Relaxed structures from a DFT study of the midpoint of the slip by 1/2[1-11] on (110) in a random bcc W0.5V0.5 alloy

They can include metastable forms and reference structures, such as a clean host or a free molecule. Learned potentials proposed many of the starting structures, and made any amorphous part.

The alloy (36 V and 36 W atoms), relaxed in r2SCAN with the slip held at 50% of its length:
72
Lattice="7.1105 -5.0279 0 1.7776 10.0558 0 0.4444 -1.257 13.239" pbc="T T T"
V 1.763 -1.265 1.019
V 7.983 3.762 1.034
W 5.334 -3.802 1.112
W 4.48 -1.269 1.092
V 7.13 -1.258 1.103
W 0.869 1.23 1.073
W 3.559 1.25 1.067
V 6.253 1.262 1.078
W 2.631 3.797 1.107
V 5.349 3.776 1.093
W 1.755 6.331 1.078
V 4.448 6.301 1.081
W 2.181 8.813 3.323
V 6.655 -3.745 3.436
W 3.128 -1.273 3.388
V 5.824 -1.277 3.435
W 4.938 1.235 3.423
W 2.205 1.301 3.445
V 7.532 1.253 3.417
W 4.027 3.761 3.435
V 6.661 3.789 3.37
W 3.101 6.254 3.393
V 5.784 6.267 3.405
V 1.29 3.779 3.451
W 4.917 -2.507 5.588
V 7.559 -2.479 5.614
W 1.337 0.036 5.596
V 4.036 0.016 5.622
W 6.675 -0.01 5.624
V 3.113 2.538 5.625
V 5.768 2.498 5.606
W 8.41 2.475 5.58
V 2.202 5.006 5.617
V 4.87 5.008 5.587
W 7.536 5.033 5.564
W 3.998 7.516 5.594
V 6.682 -3.743 7.778
W 3.139 -1.244 7.764
V 5.825 -1.25 7.777
V 7.545 1.214 7.771
W 2.215 1.308 7.776
V 4.887 1.257 7.764
V 1.319 3.786 7.781
W 3.963 3.782 7.76
W 6.648 3.76 7.764
V 3.093 6.25 7.765
W 5.784 6.27 7.771
W 2.21 8.793 7.775
V 6.701 -0.023 9.929
W 5.756 2.507 9.927
V 2.197 5.008 9.939
W 4.935 -2.53 9.951
V 7.576 -2.489 9.956
W 1.319 0.034 9.991
W 4.015 0.013 9.96
W 8.442 2.489 9.952
V 3.074 2.554 9.958
V 4.865 5.022 9.952
V 7.574 5.04 9.965
W 3.993 7.512 9.969
V 6.71 -3.761 12.131
V 3.094 -1.273 12.132
W 5.829 -1.273 12.129
W 7.58 1.235 12.13
V 2.182 1.269 12.119
W 4.873 1.263 12.134
V 1.328 3.755 12.104
W 3.959 3.798 12.117
W 6.679 3.783 12.126
V 3.11 6.288 12.116
W 5.773 6.28 12.13
V 2.239 8.807 12.129

The alloy (36 V and 36 W atoms), relaxed in r2SCAN with the slip held at 50% of its length:
72
Lattice="7.1105 -5.0279 0 1.7776 10.0558 0 -0.4444 1.257 13.2395" pbc="T T T"
W 0.879 1.252 1.014
V 3.539 8.793 1.043
W 4.463 -1.271 1.077
V 7.118 -1.252 1.063
W 3.58 1.245 1.055
V 6.256 1.25 1.09
W 2.653 3.794 1.059
V 5.352 3.78 1.086
V 7.987 3.755 1.071
W 1.755 6.302 1.082
V 4.429 6.304 1.078
W 7.099 6.274 1.073
V 6.203 -2.498 3.212
W 2.695 -0.042 3.234
V 5.332 7.528 3.235
W 1.721 10.066 3.226
V 5.403 -0.018 3.251
W 1.767 2.534 3.262
W 4.495 2.5 3.278
V 7.116 2.519 3.276
V 0.85 5.022 3.293
W 3.568 5.047 3.307
V 6.193 5.026 3.252
W 2.65 7.557 3.287
W 4.871 -2.504 5.534
W 1.323 -0.042 5.595
W 4.046 0.035 5.579
V 6.689 0.027 5.592
W 0.446 2.545 5.565
W 5.803 2.514 5.626
V 3.14 2.552 5.63
V 2.201 5.045 5.59
V 4.866 5.007 5.605
W 7.507 4.975 5.59
V 1.325 7.519 5.616
V 3.984 7.511 5.574
W 6.654 -3.771 7.787
W 3.121 -1.273 7.776
V 5.793 -1.228 7.784
W 2.25 1.271 7.77
V 4.939 1.259 7.8
V 7.537 1.262 7.792
V 6.66 3.732 7.798
W 1.323 3.822 7.778
V 4 3.774 7.779
W 3.069 6.295 7.771
W 5.761 6.279 7.775
V 2.205 8.761 7.786
W 4.045 -0.016 9.949
V 5.814 2.49 9.924
W 4.87 5.024 9.929
V 1.309 7.521 9.939
V 3.974 7.539 9.947
V 4.905 -2.502 9.963
W 1.324 -0.028 9.973
V 6.689 0.024 9.95
W 0.43 2.547 9.989
W 3.125 2.527 9.957
W 7.556 5.001 9.964
V 2.187 5.066 9.951
V 6.682 -3.768 12.148
W 3.095 -1.256 12.136
V 5.809 -1.249 12.128
V 2.21 1.244 12.138
W 4.94 1.239 12.134
V 7.551 1.252 12.119
V 1.3 3.782 12.124
W 3.996 3.771 12.14
W 3.076 6.31 12.118
W 5.788 6.296 12.14
W 6.694 3.75 12.153
V 2.217 8.8 12.153

The alloy (36 V and 36 W atoms), relaxed in r2SCAN with the slip held at 50% of its length:
72
Lattice="7.1105 -5.0279 0 1.7776 10.0558 0 1.3332 0 13.2362" pbc="T T T"
W 0.875 1.255 1.04
W 4.459 -1.266 1.09
V 7.109 -1.247 1.078
W 3.57 1.253 1.066
V 6.253 1.251 1.106
W 2.65 3.793 1.062
V 5.353 3.772 1.108
V 7.99 3.757 1.084
W 1.754 6.3 1.079
V 4.44 6.293 1.097
W 7.107 6.273 1.091
V 3.549 8.791 1.065
V 6.218 -2.486 3.237
W 2.681 -0.016 3.243
V 5.373 -0.009 3.233
V 6.212 5.022 3.237
W 8.859 5.019 3.235
W 2.659 7.529 3.245
V 5.34 7.525 3.227
V 7.972 -0.001 3.272
W 1.751 2.548 3.266
W 4.48 2.518 3.265
V 7.102 2.493 3.253
W 3.568 5.043 3.274
W 4.478 -1.248 5.383
V 3.569 1.292 5.397
V 5.311 3.767 5.439
V 4.44 6.273 5.429
W 7.078 6.275 5.391
V 7.122 -1.237 5.452
W 6.23 1.239 5.475
W 0.891 1.311 5.466
W 7.961 3.71 5.455
V 2.668 3.826 5.458
V 1.768 6.248 5.473
W 3.572 8.758 5.463
W 4.031 0.018 7.735
W 3.088 2.56 7.728
W 4.838 5.032 7.737
W 4.892 -2.521 7.785
V 7.559 -2.459 7.794
W 1.33 -0.004 7.798
V 6.707 0.006 7.771
V 8.447 2.445 7.78
V 5.79 2.519 7.764
V 2.2 5.044 7.771
W 7.551 5.022 7.794
V 3.987 7.494 7.792
V 7.593 1.232 9.933
W 6.65 3.766 9.938
V 3.097 6.253 9.948
V 6.688 -3.753 9.992
W 3.102 -1.286 9.988
W 5.815 -1.265 9.96
V 8.457 -1.235 9.953
W 2.207 1.294 9.994
W 4.896 1.276 9.952
W 9.337 3.738 9.98
V 3.965 3.806 9.957
V 5.753 6.283 9.976
W 4.877 -2.513 12.142
V 7.584 -2.506 12.125
V 1.352 0.003 12.143
V 3.981 -0.009 12.133
W 6.711 -0.013 12.134
V 3.076 2.525 12.111
W 5.773 2.514 12.139
V 2.216 5.018 12.109
W 7.57 5.035 12.148
W 4.858 5.052 12.116
W 8.472 2.491 12.154
V 3.999 7.546 12.152

The alloy (36 V and 36 W atoms), relaxed in r2SCAN with the slip held at 50% of its length:
72
Lattice="7.1105 -5.0279 0 1.7776 10.0558 0 -1.3332 0 13.2364" pbc="T T T"
W 0.874 1.257 1.048
W 5.326 -3.785 1.099
V 1.774 -1.265 1.061
W 4.46 -1.267 1.107
V 7.105 -1.245 1.084
W 3.573 1.253 1.077
V 6.254 1.254 1.092
W 2.65 3.794 1.062
V 5.354 3.773 1.086
V 7.99 3.754 1.07
W 1.753 6.299 1.071
V 4.44 6.292 1.081
W -0.034 -0.01 3.238
W 2.658 7.526 3.243
V 3.568 -2.525 3.255
V 6.209 -2.488 3.26
W 2.686 -0.016 3.264
V 5.372 -0.007 3.266
W 1.757 2.546 3.279
W 4.483 2.519 3.272
V 7.097 2.492 3.255
V 0.858 5.023 3.27
W 3.571 5.039 3.276
V 6.212 5.03 3.252
W 5.314 -3.761 5.409
W 1.781 -1.29 5.439
W 4.477 -1.249 5.419
V 7.106 -1.223 5.433
W 6.238 1.243 5.443
W 0.884 1.295 5.439
V 3.59 1.279 5.439
W 7.965 3.73 5.434
V 2.659 3.798 5.427
V 5.324 3.759 5.425
V 1.756 6.258 5.429
V 4.438 6.264 5.407
W 3.558 -2.534 7.632
V 6.223 -2.468 7.632
W -0.007 -0.008 7.642
W 2.715 0.031 7.615
V 5.368 -0.005 7.644
V 4.462 2.481 7.601
V 7.114 2.461 7.62
W 1.776 2.584 7.631
W 3.505 5.045 7.581
W 6.18 4.997 7.627
V 0.865 5.057 7.624
V 2.665 7.514 7.609
V 5.792 -1.236 9.946
V 4.923 1.229 9.905
W 3.98 3.767 9.889
V 0.437 6.255 9.919
V 3.096 6.29 9.937
W 3.158 -1.279 9.985
W -0.471 1.306 9.984
W 2.204 1.277 9.983
W 6.683 3.743 9.952
V 1.294 3.828 9.954
V 5.787 6.284 10.002
W 2.233 8.757 9.978
V 6.658 -0.008 12.118
V 0.403 2.526 12.136
W 3.109 2.519 12.147
W 5.804 2.492 12.143
W 4.908 5.033 12.15
W 2.195 5.054 12.111
V 4.919 -2.507 12.152
V 1.31 -0.009 12.17
W 4.044 -0.012 12.154
V 7.577 5.028 12.163
V 1.334 7.546 12.152
W 3.985 7.538 12.163

The alloy (36 V and 36 W atoms), relaxed in r2SCAN with the slip held at 50% of its length:
72
Lattice="7.1105 -5.0279 0 1.7776 10.0558 0 0.4444 -1.257 13.2328" pbc="T T T"
W 5.315 -3.774 1.116
V 1.767 -1.267 1.073
W 4.455 -1.271 1.111
V 7.105 -1.245 1.104
W 3.59 1.247 1.086
V 6.262 1.249 1.107
W 0.878 1.255 1.075
W 2.655 3.792 1.073
V 5.36 3.766 1.111
V 7.987 3.757 1.085
W 1.75 6.304 1.064
V 4.432 6.302 1.1
W 7.075 -5.04 3.243
V 7.097 2.489 3.248
W 2.654 7.525 3.246
V 3.559 -2.52 3.252
V 6.211 -2.488 3.259
W 2.691 -0.018 3.27
V 5.376 -0.011 3.264
V 7.973 -0.004 3.268
W 1.763 2.545 3.28
W 4.486 2.519 3.276
W 3.568 5.041 3.279
V 6.204 5.034 3.252
W 5.314 -3.76 5.418
W 4.476 -1.251 5.435
V 7.115 -1.224 5.441
W 6.235 1.243 5.448
W 0.891 1.292 5.446
V 3.589 1.271 5.45
W 7.964 3.729 5.441
V 2.663 3.802 5.449
V 5.324 3.759 5.443
V 1.756 6.263 5.444
V 4.428 6.267 5.434
W 1.779 -1.289 5.456
W 7.099 -5.036 7.634
W 3.565 -2.526 7.631
V 6.236 -2.487 7.631
W 2.693 0.016 7.622
V 5.374 0.014 7.604
V 7.984 0.009 7.596
V 4.443 2.518 7.577
V 7.102 2.471 7.603
W 1.769 2.563 7.611
W 3.522 5.036 7.587
W 6.206 5.018 7.61
V 2.649 7.503 7.618
V 6.256 1.243 9.725
V 5.346 -3.762 9.828
W 4.482 -1.27 9.827
V 7.135 -1.217 9.77
W 3.577 1.292 9.811
W 8 3.727 9.826
V 2.621 3.807 9.764
W 5.311 3.759 9.774
V 1.776 6.272 9.759
V 4.415 6.259 9.795
W 1.774 -1.294 9.857
W 0.866 1.293 9.866
W 5.834 -1.295 12.132
W 7.604 1.243 12.078
W 4.914 1.253 12.122
V 1.321 3.737 12.094
W 3.953 3.8 12.1
V 3.102 6.336 12.106
W 5.743 6.317 12.099
V 6.679 -3.795 12.165
V 3.092 -1.252 12.172
V 2.196 1.244 12.166
W 6.678 3.773 12.174
V 2.242 8.81 12.181
